Relaxed crystal structures

DyGaO3 (R3m), relaxed in r2SCAN:
{"group": "R3m", "cell": {"a": 3.497, "c": 17.574}, "sites": [["Dy", "3a", 0, 0, 0.497], ["Ga", "3a", 0, 0, 0.0036], ["O", "3a", 0, 0, 0.1125], ["O", "3a", 0, 0, 0.897], ["O", "3a", 0, 0, 0.3474]]}

Dy2MgTiO6 (R3m), relaxed in r2SCAN:
{"group": "R3m", "cell": {"a": 3.546, "c": 35.698}, "sites": [["Dy", "3a", 0, 0, 0.2457], ["Dy", "3a", 0, 0, 0.7579], ["Ti", "3a", 0, 0, 0.0049], ["Mg", "3a", 0, 0, 0.5073], ["O", "3a", 0, 0, 0.0582], ["O", "3a", 0, 0, 0.9552], ["O", "3a", 0, 0, 0.5652], ["O", "3a", 0, 0, 0.4489], ["O", "3a", 0, 0, 0.1806], ["O", "3a", 0, 0, 0.6746]]}

Dy2MgTiO6 (Pm), relaxed in r2SCAN:
{"group": "Pm", "cell": {"a": 6.071, "b": 3.509, "c": 6.338, "beta": 108.67}, "sites": [["Ti", "1a", 0.02, 0, 0], ["Mg", "1b", 0.5072, 0.5, -0.0094], ["Dy", "1a", 0.4981, 0, 0.4671], ["Dy", "1b", 1.0069, 0.5, 0.4921], ["O", "1a", 0.1058, 0, 0.3278], ["O", "1a", 0.8968, 0, 0.6815], ["O", "1b", 0.6285, 0.5, 0.3208], ["O", "1b", 0.403, 0.5, 0.6623], ["O", "1a", 0.3239, 0, 0.0233], ["O", "1b", 0.8874, 0.5, 0.0135]]}

Dy2ZnTiO6 (Pm), relaxed in r2SCAN:
{"group": "Pm", "cell": {"a": 6.267, "b": 3.573, "c": 6.132, "beta": 109.58}, "sites": [["Ti", "1a", 0.02, 0, 0], ["Zn", "1b", 0.4883, 0.5, -0.0177], ["Dy", "1a", 0.4963, 0, 0.4626], ["Dy", "1b", -0.0013, 0.5, 0.4746], ["O", "1a", 0.1145, 0, 0.3418], ["O", "1a", 0.8869, 0, 0.6723], ["O", "1b", 0.6247, 0.5, 0.3105], ["O", "1b", 0.4069, 0.5, 0.6596], ["O", "1a", 0.3138, 0, 0.0256], ["O", "1b", 0.9146, 0.5, 0.0306]]}

LiDy2VO6 (Pm), relaxed in r2SCAN:
{"group": "Pm", "cell": {"a": 6.179, "b": 3.578, "c": 6.051, "beta": 108.74}, "sites": [["V", "1a", 0.03, 0, 0], ["Li", "1b", 0.4759, 0.5, -0.021], ["Dy", "1a", 0.4798, 0, 0.4599], ["Dy", "1b", -0.0133, 0.5, 0.4959], ["O", "1a", 0.0727, 0, 0.3166], ["O", "1a", 0.8732, 0, 0.6852], ["O", "1b", 0.619, 0.5, 0.3126], ["O", "1b", 0.3753, 0.5, 0.6433], ["O", "1a", 0.3003, 0, 0.0166], ["O", "1b", 0.9553, 0.5, 0.0037]]}

LiDy2NbO6 (R3), relaxed in r2SCAN:
{"group": "R3", "cell": {"a": 5.519, "c": 14.482}, "sites": [["Nb", "3a", 0, 0, 0], ["Li", "3a", 0, 0, 0.5237], ["Dy", "3a", 0, 0, 0.2867], ["Dy", "3a", 0, 0, 0.788], ["O", "9b", 0.0453, 0.3288, 0.0622], ["O", "9b", 0.625, 0.9362, 0.5712]]}

LiDy2NbO6 (R3), relaxed in HSEsol:
{"group": "R3", "cell": {"a": 5.476, "c": 14.368}, "sites": [["Nb", "3a", 0, 0, 0], ["Li", "3a", 0, 0, 0.5244], ["Dy", "3a", 0, 0, 0.2874], ["Dy", "3a", 0, 0, 0.7882], ["O", "9b", 0.0452, 0.3282, 0.0622], ["O", "9b", 0.6235, 0.9356, 0.5717]]}

Dy3GaO6 (Cmc21), relaxed in r2SCAN:
{"group": "Cmc2_1", "cell": {"a": 8.829, "b": 11.064, "c": 5.399}, "sites": [["Dy", "8b", 0.1929, 0.1052, 0.43], ["Dy", "4a", 0, 0.3977, 0.3822], ["Ga", "4a", 0, 0.1931, -0.0393], ["O", "8b", 0.3398, 0.0163, 0.1569], ["O", "8b", 0.1579, 0.2635, 0.1389], ["O", "4a", 0, 0.0389, 0.1029], ["O", "4a", 0, 0.216, 0.6244]]}

Dy6ZnTiO12 (Cm), relaxed in r2SCAN:
{"group": "Cm", "cell": {"a": 11.079, "b": 8.835, "c": 5.436, "beta": 90.09}, "sites": [["Dy", "4b", 0.105, 0.1962, 0.43], ["Dy", "4b", 0.8942, 0.1893, 0.9114], ["Dy", "2a", 0.4037, 0, 0.3745], ["Dy", "2a", 0.6081, 0, 0.8723], ["Ti", "2a", 0.1941, 0, 0.9548], ["Zn", "2a", 0.8108, 0, 0.4466], ["O", "4b", 0.0172, 0.3373, 0.1475], ["O", "4b", 0.9844, 0.3414, 0.647], ["O", "4b", 0.2641, 0.1525, 0.1239], ["O", "2a", 0.0475, 0, 0.1081], ["O", "2a", 0.2225, 0, 0.6175], ["O", "4b", 0.7354, 0.1654, 0.6426], ["O", "2a", 0.9731, 0, 0.6209], ["O", "2a", 0.7884, 0, 0.0976]]}

LiDy6VO12 (Cm), relaxed in r2SCAN:
{"group": "Cm", "cell": {"a": 11.146, "b": 8.838, "c": 5.403, "beta": 89.9}, "sites": [["Dy", "4b", 0.105, 0.1988, 0.43], ["Dy", "4b", 0.8931, 0.1848, 0.8864], ["Dy", "2a", 0.4127, 0, 0.3627], ["Dy", "2a", 0.6172, 0, 0.862], ["V", "2a", 0.2014, 0, 0.9616], ["Li", "2a", 0.8088, 0, 0.436], ["O", "4b", 0.0198, 0.3344, 0.138], ["O", "4b", 0.9871, 0.3444, 0.6366], ["O", "4b", 0.2673, 0.1475, 0.1147], ["O", "2a", 0.0617, 0, 0.0937], ["O", "2a", 0.2267, 0, 0.6436], ["O", "4b", 0.7358, 0.1691, 0.635], ["O", "2a", 0.9782, 0, 0.6153], ["O", "2a", 0.7957, 0, 0.0794]]}

Dy6CdTiO12 (Cm), relaxed in r2SCAN:
{"group": "Cm", "cell": {"a": 11.092, "b": 8.862, "c": 5.513, "beta": 90.41}, "sites": [["Dy", "4b", 0.107, 0.194, 0.43], ["Dy", "4b", 0.895, 0.1948, 0.9072], ["Dy", "2a", 0.4041, 0, 0.3689], ["Dy", "2a", 0.6072, 0, 0.8654], ["Ti", "2a", 0.1886, 0, 0.9524], ["Cd", "2a", 0.8205, 0, 0.4296], ["O", "4b", 0.0188, 0.3379, 0.1443], ["O", "4b", 0.9845, 0.3405, 0.6387], ["O", "4b", 0.2628, 0.1506, 0.1199], ["O", "2a", 0.0475, 0, 0.1325], ["O", "2a", 0.2285, 0, 0.6213], ["O", "4b", 0.734, 0.173, 0.6488], ["O", "2a", 0.99, 0, 0.6516], ["O", "2a", 0.7895, 0, 0.0587]]}
